Relaxed crystal structures

NbTc3 (P63/mmc), relaxed in r2SCAN:
{"group": "P6_3/mmc", "cell": {"a": 5.582, "c": 4.489}, "sites": [["Tc", "6h", 0.8348, 0.6696, 0.25], ["Nb", "2c", "1/3", "2/3", 0.25]]}

WTc3 (P63/mmc), relaxed in r2SCAN:
{"group": "P6_3/mmc", "cell": {"a": 5.521, "c": 4.449}, "sites": [["Tc", "6h", 0.8331, 0.6662, 0.25], ["W", "2c", "1/3", "2/3", 0.25]]}

Tc3Ge (P63/mmc), relaxed in r2SCAN:
{"group": "P6_3/mmc", "cell": {"a": 5.426, "c": 4.441}, "sites": [["Tc", "6h", 0.8297, 0.6594, 0.25], ["Ge", "2c", "1/3", "2/3", 0.25]]}

Tc2GaC (P63/mmc), relaxed in r2SCAN:
{"group": "P6_3/mmc", "cell": {"a": 2.958, "c": 13.241}, "sites": [["Tc", "4f", "1/3", "2/3", 0.0919], ["Ga", "2d", "1/3", "2/3", 0.75], ["C", "2a", 0, 0, 0]]}

MoTc2 (P63/mmc), relaxed in r2SCAN:
{"group": "P6_3/mmc", "cell": {"a": 2.74, "c": 13.663}, "sites": [["Tc", "4f", "1/3", "2/3", 0.5774], ["Mo", "2c", "1/3", "2/3", 0.25]]}

TcSb (P63/mmc), relaxed in r2SCAN:
{"group": "P6_3/mmc", "cell": {"a": 4.252, "c": 5.112}, "sites": [["Tc", "2a", 0, 0, 0], ["Sb", "2c", "1/3", "2/3", 0.25]]}
